Relaxed surfaces of BaBe13 (P-3)

Miller indices refer to the conventional cell with roughly a = 8.0 Å, c = 11.3 Å. A slab's termination, or an adsorbate's site, needn't be the most stable one. Unless it was free, the lattice is the bulk crystal's, which may come from another functional.

A (10-10) slab (8 Ba and 104 Be atoms), relaxed in r2SCAN with the first 42 atoms held:
112
Lattice="8.0199 0 0 0 11.251 0 0 0 29.5184" pbc="T T F"
Be 7.72 2.773 12.18
Be 7.721 10.348 12.177
Be 6.487 0.909 12.543
Be 6.488 8.589 12.536
Be 1.856 2.662 12.723
Be 1.849 10.342 12.726
Be 0.613 0.897 13.07
Be 0.608 8.469 13.075
Be 4.01 2.8 13.248
Be 4.01 10.342 13.248
Be 2.783 0.903 13.611
Be 2.78 8.478 13.612
Be 6.169 2.782 13.792
Be 6.167 10.354 13.786
Be 4.938 0.903 14.129
Be 4.94 8.478 14.131
Be 0.302 2.732 14.301
Be 0.304 10.343 14.31
Be 7.086 0.908 14.673
Be 7.078 8.519 14.67
Be 2.459 2.782 14.845
Be 2.466 10.354 14.848
Be 1.238 0.908 15.2
Be 1.244 8.519 15.194
Be 4.633 2.662 15.376
Be 4.638 10.342 15.381
Ba 0 5.626 15.563
Ba 4.01 5.626 15.563
Be 3.382 0.909 15.745
Be 3.387 8.589 15.75
Be 6.776 2.732 15.932
Be 6.782 10.343 15.927
Be 5.554 0.897 16.279
Be 5.561 8.469 16.281
Be 0.942 2.732 16.456
Be 0.934 10.343 16.453
Be 7.716 0.908 16.817
Be 7.718 8.519 16.825
Be 3.079 2.773 16.995
Be 3.082 10.348 16.998
Be 1.852 0.897 17.341
Be 1.851 8.469 17.334
Ba 4.061 5.122 7.596
Ba 0.031 5.771 7.787
Be 6.516 2.759 8.034
Be 6.472 10.351 7.965
Be 5.221 0.945 8.323
Be 5.264 8.571 8.401
Be 0.65 2.705 8.483
Be 0.608 10.299 8.498
Be 7.399 0.892 8.718
Be 7.363 8.623 8.82
Be 2.807 10.26 8.993
Be 2.724 2.668 9.099
Be 1.552 0.847 9.3
Be 1.546 8.492 9.354
Be 4.921 2.719 9.546
Be 4.912 10.362 9.481
Be 3.722 0.875 9.875
Be 3.71 8.418 9.916
Be 7.098 2.766 10.074
Be 7.069 10.374 10.072
Be 5.858 0.906 10.391
Be 5.829 8.571 10.444
Be 1.203 2.715 10.61
Be 1.233 10.345 10.599
Be 0.009 0.891 10.922
Be 8.015 8.472 10.904
Be 3.414 2.74 11.132
Be 3.398 10.342 11.128
Be 2.173 0.893 11.418
Ba 5.992 5.633 11.496
Be 2.17 8.613 11.455
Ba 2.049 5.617 11.61
Be 5.548 2.65 11.688
Be 5.52 10.374 11.672
Be 4.311 0.911 12.03
Be 4.317 8.484 12.041
Be 5.244 2.86 17.464
Be 5.235 10.346 17.479
Be 4.047 0.941 17.834
Be 4.028 8.452 17.844
Be 7.405 2.861 18.062
Be 7.392 10.359 18.088
Be 6.198 0.958 18.336
Be 6.158 8.51 18.364
Be 1.548 2.717 18.632
Be 1.511 10.368 18.66
Be 0.288 0.95 18.905
Be 0.291 8.456 18.897
Be 3.736 2.836 19.087
Be 3.725 10.4 19.132
Be 2.525 0.947 19.434
Be 2.542 8.62 19.416
Be 5.858 2.692 19.562
Ba 2.042 5.675 19.621
Be 5.86 10.475 19.58
Be 4.66 0.934 19.954
Be 4.711 8.632 19.95
Ba 5.981 5.672 20.085
Be 8.011 2.767 20.16
Be 7.991 10.506 20.235
Be 6.814 8.802 20.392
Be 6.722 1.025 20.541
Be 2.23 2.692 20.753
Be 1.004 8.781 20.824
Be 2.189 10.505 20.784
Be 0.955 1.029 20.986
Be 4.346 2.63 21.088
Be 4.483 10.444 21.164
Be 3.185 8.797 21.356
Be 3.132 0.954 21.543

A (12-30) slab (16 Ba and 208 Be atoms, net moment 0.1 μB), relaxed in r2SCAN with the first 86 atoms held:
224
Lattice="11.251 0 0 0 21.2187 0 0 0 26.6813" pbc="T T F"
Be 2.773 10.484 11.364
Be 10.348 10.485 11.361
Be 0.903 4.898 11.491
Be 8.478 4.894 11.493
Be 2.662 12.718 11.571
Be 10.342 12.719 11.564
Be 0.903 7.103 11.707
Be 8.478 7.106 11.709
Ba 5.626 1.516 11.838
Ba 5.626 12.125 11.838
Be 2.782 14.916 11.763
Be 10.354 14.92 11.769
Be 0.897 9.33 11.906
Be 8.469 9.334 11.912
Be 2.773 17.144 11.966
Be 10.348 17.147 11.968
Be 0.909 11.531 12.111
Be 8.589 11.532 12.104
Be 2.773 19.356 12.183
Be 10.348 19.352 12.184
Be 0.903 13.765 12.315
Be 8.478 13.766 12.311
Be 2.732 0.333 12.373
Be 10.343 0.342 12.373
Be 0.909 15.974 12.499
Be 8.589 15.98 12.503
Be 2.732 2.57 12.594
Be 10.343 2.566 12.586
Be 0.909 18.187 12.713
Be 8.451 18.187 12.713
Be 2.662 4.777 12.77
Be 10.342 4.771 12.772
Be 0.897 20.402 12.911
Be 8.469 20.405 12.905
Be 2.782 7.005 12.98
Be 10.354 6.998 12.98
Be 0.908 1.393 13.122
Be 8.519 1.388 13.129
Ba 5.626 5.305 13.15
Be 2.732 9.221 13.171
Be 10.343 9.217 13.179
Ba 5.626 15.914 13.15
Be 0.897 3.611 13.321
Be 8.469 3.604 13.321
Be 2.782 11.423 13.395
Be 10.354 11.426 13.39
Be 0.909 5.838 13.528
Be 8.589 5.832 13.531
Be 2.8 13.641 13.588
Be 10.342 13.641 13.588
Be 0.908 8.043 13.714
Be 8.519 8.039 13.707
Be 2.662 15.848 13.797
Be 10.342 15.854 13.801
Be 0.908 10.267 13.927
Be 8.519 10.276 13.928
Be 2.773 18.062 13.99
Be 10.348 18.063 13.986
Be 0.903 12.476 14.116
Be 8.478 12.472 14.118
Be 2.662 20.296 14.197
Be 10.342 20.297 14.189
Be 0.903 14.681 14.332
Be 8.478 14.684 14.335
Be 2.782 1.276 14.388
Be 10.354 1.279 14.394
Ba 5.626 9.094 14.463
Be 0.897 16.908 14.532
Be 8.469 16.912 14.537
Ba 5.626 19.703 14.463
Be 2.773 3.504 14.591
Be 10.348 3.507 14.593
Be 0.909 19.109 14.736
Be 8.589 19.11 14.729
Be 2.773 5.715 14.808
Be 10.348 5.712 14.809
Be 0.903 0.125 14.94
Be 8.478 0.125 14.936
Be 2.732 7.912 14.998
Be 10.343 7.92 14.998
Be 0.909 2.334 15.124
Be 8.589 2.34 15.128
Be 2.732 10.148 15.219
Be 10.343 10.144 15.211
Be 0.909 4.547 15.338
Be 8.451 4.547 15.338
Ba 5.809 0.278 7.532
Be 10.369 15.28 7.994
Be 2.396 15.271 8.199
Be 10.256 17.496 8.22
Ba 5.583 14.575 8.327
Be 2.643 17.484 8.331
Be 10.256 19.713 8.392
Be 0.825 13.94 8.548
Be 2.719 19.713 8.489
Be 10.206 0.698 8.609
Be 8.766 14.073 8.597
Be 8.545 16.255 8.643
Be 0.787 16.397 8.635
Be 2.706 0.686 8.686
Ba 5.629 4.653 8.696
Be 10.246 2.9 8.798
Be 0.822 18.594 8.824
Be 2.716 2.902 8.86
Be 8.525 18.544 8.886
Be 10.232 5.127 9.004
Be 0.836 20.772 9.019
Be 2.579 5.125 9.09
Be 8.498 20.732 9.141
Be 0.843 1.77 9.217
Be 10.25 7.324 9.202
Be 8.436 1.757 9.318
Be 2.651 7.309 9.282
Be 0.821 3.956 9.415
Be 10.262 9.555 9.38
Ba 5.601 8.827 9.508
Be 2.553 9.517 9.48
Be 10.272 11.836 9.53
Be 8.546 3.94 9.552
Be 0.811 6.176 9.638
Be 2.675 11.744 9.643
Be 8.482 6.183 9.73
Be 0.802 8.375 9.838
Be 2.687 13.907 9.772
Be 10.38 13.955 9.816
Be 8.604 8.387 9.945
Be 0.829 10.606 10.029
Be 2.822 16.19 10.006
Be 10.313 16.177 9.981
Be 8.515 10.615 10.119
Ba 5.528 18.514 10.109
Be 2.581 18.444 10.204
Be 10.319 18.425 10.196
Be 0.866 12.804 10.333
Be 8.48 12.825 10.325
Be 0.924 15.031 10.445
Be 2.795 20.636 10.422
Be 10.325 20.618 10.391
Be 8.398 15 10.51
Be 2.699 1.637 10.603
Be 10.324 1.631 10.581
Be 8.479 17.221 10.648
Be 0.876 17.257 10.66
Be 2.826 3.842 10.81
Be 10.344 3.841 10.8
Be 0.871 19.499 10.879
Be 8.496 19.456 10.904
Be 2.838 6.056 11.009
Be 10.325 6.065 11.006
Be 0.889 0.476 11.058
Be 8.515 0.462 11.092
Be 2.772 8.265 11.203
Be 10.342 8.27 11.214
Be 0.899 2.69 11.266
Be 8.51 2.691 11.316
Be 2.85 12.355 15.41
Be 0.906 6.767 15.494
Be 8.407 6.773 15.485
Be 10.325 12.357 15.466
Be 2.833 14.579 15.61
Be 0.924 8.979 15.699
Be 8.529 8.974 15.691
Be 10.373 14.564 15.651
Be 2.806 16.807 15.799
Be 10.371 16.806 15.844
Be 0.912 11.194 15.893
Be 8.462 11.183 15.89
Be 2.782 19.031 16.045
Be 0.946 13.423 16.114
Be 8.445 13.425 16.119
Be 10.352 19.007 16.076
Be 2.834 0.037 16.177
Be 10.349 0.006 16.241
Be 0.94 15.638 16.286
Be 8.615 15.637 16.287
Be 2.651 2.208 16.351
Be 10.424 2.213 16.378
Ba 5.659 2.369 16.395
Be 0.946 17.839 16.503
Be 8.441 17.843 16.497
Be 2.76 4.423 16.588
Be 10.433 4.452 16.664
Be 0.926 20.081 16.73
Be 8.421 20.086 16.697
Be 2.696 6.648 16.758
Be 0.904 1.076 16.945
Be 8.585 1.104 16.923
Be 10.437 6.655 16.869
Be 2.809 8.863 16.98
Be 8.719 3.276 17.1
Be 10.434 8.86 17.07
Be 2.687 11.08 17.142
Be 0.969 3.229 17.18
Be 8.629 5.513 17.245
Ba 5.725 15.818 17.167
Be 1.007 5.486 17.315
Be 10.455 11.045 17.288
Be 8.615 7.718 17.416
Be 2.754 13.307 17.38
Be 1.023 7.713 17.5
Be 10.467 13.284 17.485
Be 8.58 9.915 17.604
Be 2.678 15.504 17.581
Be 1.023 9.901 17.689
Be 10.467 15.493 17.664
Ba 5.644 11.664 17.809
Be 8.732 12.144 17.769
Be 2.767 17.732 17.802
Ba 5.61 6.663 17.92
Be 1.019 12.13 17.905
Be 10.469 17.716 17.875
Be 8.651 14.358 18.007
Be 2.678 20.011 18.018
Be 2.651 0.937 18.082
Be 1.005 14.341 18.106
Be 10.462 19.954 18.122
Be 10.4 1.031 18.154
Be 8.681 16.58 18.223
Be 1.006 16.57 18.319
Be 8.657 18.774 18.391
Be 1.019 18.782 18.5
Be 8.728 20.987 18.559
Be 0.946 21.012 18.715
Ba 5.615 19.769 18.987

A (3-1-21) slab (16 Ba and 208 Be atoms), relaxed in r2SCAN with the first 84 atoms held:
224
Lattice="13.8168 0 0 2.179 17.7424 0 0 0 26.0259" pbc="T T F"
Be 6.907 13.746 11.098
Be 5.965 11.719 11.212
Be 11.756 17.061 11.175
Be 9.311 3.193 11.262
Be 5.697 15.585 11.327
Be 8.433 1.196 11.389
Be 4.704 13.552 11.419
Be 8.075 5.014 11.464
Be 4.459 17.425 11.519
Be 7.078 2.98 11.565
Be 3.453 15.372 11.603
Be 0.917 1.429 11.691
Ba 3.417 3.148 11.735
Be 6.811 6.848 11.656
Ba 11.415 12.019 11.735
Be 5.917 4.866 11.778
Be 2.203 17.189 11.813
Be 13.573 3.316 11.904
Be 5.56 8.665 11.867
Be 12.576 1.281 12.005
Be 4.554 6.612 11.951
Be 4.309 10.486 12.05
Be 12.218 5.099 12.08
Be 3.316 8.453 12.142
Be 11.34 3.102 12.207
Be 11.074 6.977 12.294
Be 3.049 12.319 12.257
Be 10.071 4.942 12.404
Be 2.106 10.292 12.371
Be 1.803 14.139 12.438
Be 9.806 8.81 12.49
Be 14.631 12.095 12.547
Be 8.829 6.77 12.585
Be 14.369 15.982 12.643
Be 8.552 10.632 12.701
Be 10.926 0.063 12.834
Be 7.575 8.594 12.794
Be 13.467 13.995 12.779
Be 7.278 12.423 12.877
Be 12.165 15.781 12.934
Be 9.684 1.891 13.042
Ba 1.09 6.152 13.013
Be 6.312 10.414 12.984
Ba 9.087 15.024 13.013
Be 6.01 14.266 13.092
Be 10.897 17.624 13.149
Be 8.421 3.711 13.232
Be 5.07 12.241 13.192
Be 4.708 16.052 13.247
Be 7.444 1.673 13.325
Be 7.167 5.535 13.441
Be 3.806 14.065 13.383
Be 1.365 0.21 13.479
Be 6.19 3.495 13.536
Be 5.925 7.362 13.621
Be 2.555 15.908 13.587
Be 13.89 2.013 13.654
Be 4.922 5.328 13.732
Be 4.656 9.202 13.818
Be 15.126 17.728 13.769
Be 12.68 3.852 13.884
Be 3.777 7.206 13.946
Be 11.687 1.819 13.976
Be 3.42 11.023 14.02
Be 11.442 5.692 14.075
Be 2.423 8.989 14.122
Be 10.436 3.639 14.159
Be 10.079 7.438 14.248
Be 2.155 12.858 14.213
Ba 4.581 0.286 14.291
Ba 12.579 9.157 14.291
Be 15.079 10.876 14.334
Be 9.185 5.456 14.369
Be 14.722 14.675 14.423
Be 8.918 9.325 14.46
Be 13.716 12.622 14.507
Be 7.921 7.291 14.562
Be 7.563 11.108 14.637
Be 13.471 16.495 14.606
Be 12.478 14.462 14.699
Be 10.031 0.586 14.814
Be 6.685 9.112 14.764
Be 6.419 12.986 14.851
Be 11.268 16.301 14.928
Ba 5.008 2.656 7.793
Be 7.236 7.641 7.962
Be 0.833 0.134 8.219
Be 13.202 1.81 8.171
Be 1.411 2.183 8.186
Be 6.386 5.691 8.184
Be 5.178 7.449 8.25
Be 6.021 9.428 8.198
Ba 10.961 14.206 8.172
Be 11.725 3.796 8.338
Be 13.777 3.805 8.387
Be 4.802 11.237 8.375
Be 10.531 5.634 8.546
Ba 2.266 6.093 8.529
Be 3.898 9.289 8.486
Be 12.583 5.669 8.583
Be 3.573 13.08 8.554
Be 9.27 7.481 8.723
Be 2.698 11.145 8.695
Be 2.304 14.952 8.703
Be 11.313 7.493 8.796
Be 14.89 16.812 8.828
Be 10.219 9.449 8.886
Be 15.237 12.969 8.854
Be 8.065 9.328 8.988
Be 11.406 0.83 9.086
Be 9.078 11.362 9.083
Be 13.997 14.818 9.082
Be 6.856 11.197 9.225
Be 10.133 2.612 9.315
Ba 13.642 9.658 9.321
Be 7.868 13.229 9.264
Be 6.484 14.959 9.337
Be 12.752 16.603 9.276
Be 9.272 0.632 9.445
Be 8.896 4.43 9.449
Be 5.579 13.004 9.44
Be 5.168 16.82 9.512
Be 7.988 2.436 9.648
Be 4.331 14.828 9.61
Be 7.719 6.292 9.675
Be 1.94 0.929 9.826
Be 6.747 4.302 9.854
Be 6.432 8.124 9.921
Be 3.052 16.655 9.882
Be 13.471 0.74 10.002
Be 5.403 6.047 10.014
Be 12.254 2.586 10.071
Be 0.694 2.772 10.051
Be 5.186 9.979 10.144
Be 4.248 7.953 10.184
Ba 8.408 17.33 10.186
Be 11.022 4.417 10.315
Be 13.29 4.632 10.268
Be 3.983 11.807 10.343
Be 2.968 9.786 10.378
Be 9.786 6.253 10.52
Be 12.103 6.501 10.458
Be 2.714 13.636 10.512
Be 10.755 8.316 10.633
Be 1.776 11.659 10.595
Be 9.321 10.009 10.724
Be 15.258 15.452 10.728
Be 8.464 8.037 10.784
Be 14.272 13.419 10.757
Be 13.994 17.232 10.9
Be 7.192 9.881 11.012
Be 8.172 11.915 10.97
Be 12.984 15.206 10.971
Be 10.591 1.348 11.062
Be 8.799 2.423 15.007
Be 5.412 10.958 14.96
Be 7.813 0.381 15.072
Be 4.169 12.801 15.114
Be 5.212 14.845 15.058
Be 7.532 4.261 15.21
Be 6.677 2.293 15.318
Be 2.956 14.621 15.318
Be 3.894 16.626 15.256
Be 5.252 4.009 15.412
Be 0.468 0.698 15.464
Be 6.257 6.068 15.462
Be 15.461 16.417 15.502
Be 12.922 2.463 15.619
Be 4.037 5.884 15.614
Be 12.023 0.492 15.697
Be 5.003 7.902 15.695
Be 2.7 7.641 15.775
Be 10.784 2.332 15.886
Be 11.814 4.395 15.876
Be 10.521 6.225 16.002
Be 1.482 9.536 15.976
Be 3.731 9.711 15.958
Be 2.513 11.554 16.033
Ba 1.772 3.714 16.053
Be 9.558 4.173 16.104
Be 15.169 13.416 16.129
Be 9.285 8.042 16.199
Be 14.092 11.41 16.187
Be 8.243 5.992 16.364
Be 7.923 9.814 16.357
Be 13.839 15.253 16.413
Be 13.1 13.29 16.496
Be 7.085 7.859 16.594
Ba 10.472 11.564 16.574
Be 6.724 11.671 16.57
Be 12.593 17.036 16.605
Be 5.829 9.691 16.715
Be 5.389 13.444 16.73
Be 11.614 15.022 16.652
Be 9.132 1.131 16.801
Be 10.399 16.883 16.782
Be 4.582 11.494 16.927
Be 6.832 0.87 16.952
Be 4.242 15.302 16.993
Be 5.624 2.747 17.134
Be 7.878 2.951 17.051
Be 2.88 17.045 17.127
Be 6.654 4.745 17.224
Be 3.297 13.258 17.173
Be 4.554 4.676 17.322
Ba 8.006 14.882 17.308
Be 2.05 15.089 17.326
Be 13.354 1.188 17.353
Be 5.393 6.575 17.407
Be 3.324 6.567 17.51
Be 14.602 16.984 17.474
Be 12.095 3.043 17.55
Be 2.182 8.488 17.647
Be 11.213 1.089 17.652
Be 4.24 8.434 17.65
Be 9.952 2.875 17.838
Be 10.763 4.848 17.773
Be 9.566 6.606 17.842
Be 14.611 10.198 17.809
Be 15.196 12.218 17.8
Ba 13.108 6.924 17.94
Be 2.813 10.49 17.864
Be 8.706 4.651 18.067
Ba 3.116 0.58 18.404

A (3-1-21) slab (16 Ba and 208 Be atoms), relaxed in r2SCAN with the first 86 atoms held:
224
Lattice="13.8168 0 0 2.179 17.7424 0 0 0 26.2045" pbc="T T F"
Be 9.537 4.175 11.21
Be 1.534 9.504 11.158
Be 15.087 13.372 11.244
Be 9.235 8.022 11.277
Be 8.292 5.995 11.391
Be 14.084 11.337 11.354
Be 13.818 15.212 11.441
Be 8.025 9.861 11.506
Be 7.032 7.828 11.598
Be 12.939 13.215 11.568
Be 12.582 17.033 11.643
Be 6.786 11.702 11.697
Be 11.584 14.998 11.744
Be 9.138 1.125 11.835
Be 5.781 9.649 11.781
Ba 13.743 6.295 11.913
Be 5.424 13.448 11.87
Ba 7.924 15.167 11.913
Be 7.888 2.942 12.046
Be 4.53 11.466 11.992
Be 10.423 16.885 11.957
Be 6.882 0.889 12.129
Be 4.263 15.335 12.083
Be 6.636 4.762 12.229
Be 3.265 13.3 12.184
Be 5.643 2.729 12.321
Be 2.908 17.118 12.259
Be 5.376 6.595 12.436
Be 2.029 15.121 12.386
Be 13.402 1.253 12.473
Be 4.434 4.568 12.55
Be 4.131 8.415 12.617
Be 14.577 16.961 12.583
Be 12.134 3.086 12.668
Be 3.141 6.371 12.726
Be 11.156 1.046 12.764
Be 2.88 10.258 12.822
Be 10.88 4.908 12.879
Be 9.902 2.87 12.972
Be 1.977 8.272 12.957
Be 1.616 12.082 13.013
Be 9.606 6.7 13.056
Be 14.493 10.058 13.113
Ba 3.417 0.429 13.192
Be 8.64 4.691 13.162
Ba 11.415 9.3 13.192
Be 14.19 13.909 13.221
Be 8.337 8.542 13.271
Be 13.224 11.9 13.328
Be 7.397 6.518 13.37
Be 7.036 10.328 13.426
Be 12.928 15.73 13.411
Be 11.95 13.692 13.504
Be 6.133 8.342 13.562
Be 11.674 17.554 13.619
Be 5.872 12.229 13.658
Be 10.696 15.514 13.715
Be 8.253 1.639 13.8
Be 4.882 10.185 13.766
Be 4.58 14.032 13.833
Be 3.637 12.005 13.947
Be 9.428 17.347 13.91
Be 6.984 3.479 13.997
Be 6.105 1.482 14.124
Be 3.37 15.871 14.062
Be 5.748 5.3 14.199
Be 2.377 13.838 14.155
Be 4.75 3.265 14.301
Be 14.942 15.658 14.338
Be 15.948 17.711 14.254
Be 12.407 1.715 14.427
Be 4.483 7.134 14.392
Ba 1.09 3.434 14.47
Be 3.589 5.152 14.513
Ba 9.087 12.305 14.47
Be 13.692 17.475 14.548
Be 11.246 3.602 14.639
Be 3.232 8.951 14.602
Be 10.248 1.567 14.741
Be 2.227 6.898 14.686
Be 9.891 5.385 14.815
Be 1.981 10.772 14.785
Be 9.012 3.388 14.943
Be 14.805 8.739 14.877
Be 8.746 7.263 15.029
Be 14.538 12.605 14.992
Ba 9.025 15.327 7.537
Be 10.839 0.091 7.944
Be 9.612 1.873 8.184
Be 6.531 10.358 8.19
Be 5.189 12.131 8.214
Be 7.216 12.355 8.178
Be 12.234 15.874 8.176
Be 10.961 17.643 8.238
Be 5.957 14.157 8.333
Be 8.377 3.681 8.355
Ba 13.215 8.583 8.437
Be 3.851 14.012 8.428
Be 7.497 1.725 8.463
Be 7.151 5.518 8.547
Be 4.672 15.923 8.46
Be 2.619 15.825 8.609
Be 1.156 0.005 8.721
Be 6.26 3.575 8.661
Be 5.898 7.385 8.691
Be 15.053 17.603 8.708
Be 4.646 9.218 8.85
Be 11.637 1.79 8.949
Be 13.724 1.806 8.864
Be 5.026 5.417 8.859
Be 3.764 7.23 9.046
Be 3.376 11.019 9.044
Ba 4.338 0.835 9.072
Be 12.568 3.785 9.069
Ba 1.987 4.322 9.116
Be 10.397 3.636 9.203
Be 11.426 5.647 9.252
Be 2.498 9.047 9.26
Be 2.118 12.84 9.266
Be 9.184 5.472 9.403
Be 10.154 7.47 9.418
Be 14.669 14.661 9.437
Be 8.737 9.241 9.533
Be 15.095 10.876 9.452
Be 7.925 7.27 9.587
Be 13.811 12.663 9.628
Be 13.506 16.502 9.691
Be 6.616 9.075 9.847
Be 7.587 11.07 9.835
Be 12.526 14.499 9.817
Be 10.004 0.574 9.915
Be 5.414 10.939 9.997
Ba 10.572 11.954 9.989
Be 6.422 12.95 10.023
Be 11.212 16.254 10.002
Be 7.74 0.334 10.117
Be 8.78 2.42 10.123
Be 4.149 12.733 10.113
Be 5.165 14.797 10.219
Be 7.551 4.256 10.318
Be 2.94 14.581 10.34
Be 6.634 2.275 10.401
Be 3.965 16.625 10.424
Be 5.284 4.043 10.53
Be 6.307 6.084 10.502
Be 15.533 16.433 10.51
Be 0.623 0.785 10.613
Be 12.126 0.525 10.75
Be 5.024 7.894 10.708
Be 13.06 2.575 10.757
Be 4.095 5.913 10.776
Be 11.675 4.308 10.918
Be 2.775 7.675 10.945
Be 3.767 9.706 10.884
Be 10.802 2.329 10.975
Be 10.51 6.194 11.14
Be 2.509 11.53 11.071
Be 7.741 5.243 15.117
Be 13.63 10.598 15.054
Be 7.51 9.101 15.249
Be 13.297 14.446 15.174
Be 6.509 7.064 15.267
Be 12.329 12.429 15.257
Be 6.222 10.9 15.447
Be 12.024 16.273 15.4
Be 5.26 8.884 15.513
Be 11.157 14.306 15.458
Be 8.611 0.357 15.64
Be 4.983 12.741 15.636
Be 9.729 16.016 15.551
Be 3.981 10.718 15.673
Be 6.419 0.157 15.798
Be 3.586 14.507 15.839
Be 5.02 1.908 15.949
Be 7.365 2.171 15.89
Be 2.734 12.51 15.863
Be 6.083 3.966 16.016
Be 2.486 16.426 16.001
Be 15.274 14.369 16.093
Ba 6.286 15.802 16.071
Be 12.808 0.454 16.165
Be 3.859 3.843 16.19
Be 4.918 5.856 16.156
Be 13.961 16.165 16.314
Be 11.581 2.316 16.375
Be 2.764 5.703 16.445
Ba 12.563 6.156 16.446
Be 3.642 7.677 16.412
Be 10.248 4.082 16.535
Be 10.657 0.282 16.578
Be 1.531 7.578 16.625
Be 2.368 9.522 16.589
Be 9.407 2.135 16.729
Be 9.042 5.927 16.747
Be 13.932 9.309 16.784
Be 14.916 11.325 16.775
Be 8.15 3.949 16.898
Be 7.725 7.691 16.919
Be 12.717 11.139 16.909
Be 13.622 13.154 17.021
Be 6.885 5.732 17.11
Be 6.58 9.584 17.183
Be 11.351 12.899 17.152
Be 12.369 14.915 17.183
Be 5.647 7.569 17.296
Be 5.214 11.356 17.309
Be 10.12 14.745 17.27
Be 11.061 16.69 17.29
Be 4.385 9.428 17.458
Be 4.049 13.223 17.528
Be 9.008 16.645 17.548
Be 7.734 0.822 17.575
Be 3.124 11.279 17.648
Be 5.628 0.788 17.693
Ba 10.15 9.39 17.67
Be 4.482 2.631 17.812
Be 6.489 2.754 17.815
Be 5.063 4.595 17.806
Be 1.918 13.112 17.804
Be 2.73 15.132 17.783
Be 15.2 16.806 17.799
Ba 1.619 1.078 17.98
Be 14.438 14.848 18.041
Ba 7.483 12.93 18.59

A (10-10) slab (8 Ba and 104 Be atoms, net moment 0.9 μB), relaxed in r2SCAN with the first 44 atoms held:
112
Lattice="8.0199 0 0 0 11.251 0 0 0 29.5175" pbc="T T F"
Be 3.402 2.782 12.166
Be 3.397 10.354 12.171
Be 2.161 0.909 12.515
Be 2.154 8.589 12.517
Be 5.541 2.662 12.704
Be 5.543 10.342 12.698
Be 4.309 0.903 13.064
Be 4.31 8.478 13.06
Be 7.72 2.773 13.24
Ba 2.005 5.626 13.15
Ba 6.015 5.626 13.15
Be 7.721 10.348 13.237
Be 6.487 0.909 13.603
Be 6.488 8.589 13.596
Be 1.856 2.662 13.783
Be 1.849 10.342 13.785
Be 0.613 0.897 14.13
Be 0.608 8.469 14.134
Be 4.01 2.8 14.308
Be 4.01 10.342 14.308
Be 2.783 0.903 14.671
Be 2.78 8.478 14.672
Be 6.167 10.354 14.845
Be 6.169 2.782 14.852
Be 4.938 0.903 15.189
Be 4.94 8.478 15.191
Be 0.302 2.732 15.361
Be 0.304 10.343 15.369
Be 7.086 0.908 15.733
Be 7.078 8.519 15.73
Be 2.459 2.782 15.905
Be 2.466 10.354 15.908
Be 1.238 0.908 16.26
Be 1.244 8.519 16.254
Be 4.633 2.662 16.436
Be 4.638 10.342 16.441
Ba 0 5.626 16.623
Ba 4.01 5.626 16.623
Be 3.382 0.909 16.805
Be 3.387 8.589 16.81
Be 6.776 2.732 16.992
Be 6.782 10.343 16.986
Be 5.554 0.897 17.338
Be 5.561 8.469 17.341
Be 2.126 10.3 7.974
Be 2.101 2.483 8.137
Be 0.8 0.798 8.344
Be 0.9 8.659 8.419
Be 4.293 10.234 8.514
Be 4.256 2.446 8.64
Be 3.051 0.746 8.731
Ba 7.991 5.523 8.814
Be 3.012 8.551 8.767
Be 6.553 10.228 8.979
Be 6.436 2.535 9.092
Be 5.289 0.751 9.297
Be 5.264 8.511 9.345
Ba 3.935 5.551 9.368
Be 0.541 2.574 9.543
Be 0.589 10.321 9.572
Be 7.399 0.805 9.918
Be 7.402 8.476 9.944
Be 2.72 2.72 10.094
Be 2.717 10.292 10.086
Be 1.533 0.859 10.384
Be 1.518 8.364 10.428
Be 4.946 2.746 10.621
Be 4.95 10.301 10.616
Be 3.726 0.881 10.858
Be 3.693 8.475 10.9
Be 7.097 2.794 11.135
Be 7.066 10.294 11.161
Be 5.873 0.881 11.431
Be 5.856 8.451 11.452
Be 1.211 2.775 11.665
Be 1.195 10.327 11.678
Be 0.005 0.911 12.028
Be 0.005 8.421 12.05
Be 0.934 2.739 17.455
Be 0.934 10.342 17.479
Be 7.74 0.917 17.832
Be 7.724 8.541 17.854
Be 3.076 2.789 18.055
Be 3.07 10.345 18.094
Be 1.871 0.928 18.351
Be 1.842 8.417 18.378
Be 5.253 2.806 18.609
Be 5.219 10.38 18.61
Be 4.004 0.947 18.897
Be 4.017 8.442 18.915
Be 7.428 2.845 19.069
Be 7.408 10.38 19.126
Be 6.207 0.947 19.422
Be 6.186 8.608 19.436
Be 1.518 2.755 19.564
Be 1.52 10.426 19.588
Be 0.333 0.923 19.959
Be 0.356 8.548 19.991
Be 3.712 2.771 20.152
Be 3.681 10.471 20.214
Be 2.496 8.759 20.42
Be 2.406 1.03 20.526
Ba 5.988 5.703 20.483
Be 5.898 2.632 20.754
Be 5.858 10.476 20.75
Ba 1.973 5.661 20.888
Be 4.627 0.981 21.007
Be 4.651 8.686 20.966
Be 8.019 2.628 21.088
Be 0.121 10.417 21.164
Be 6.823 8.767 21.425
Be 6.818 0.915 21.546
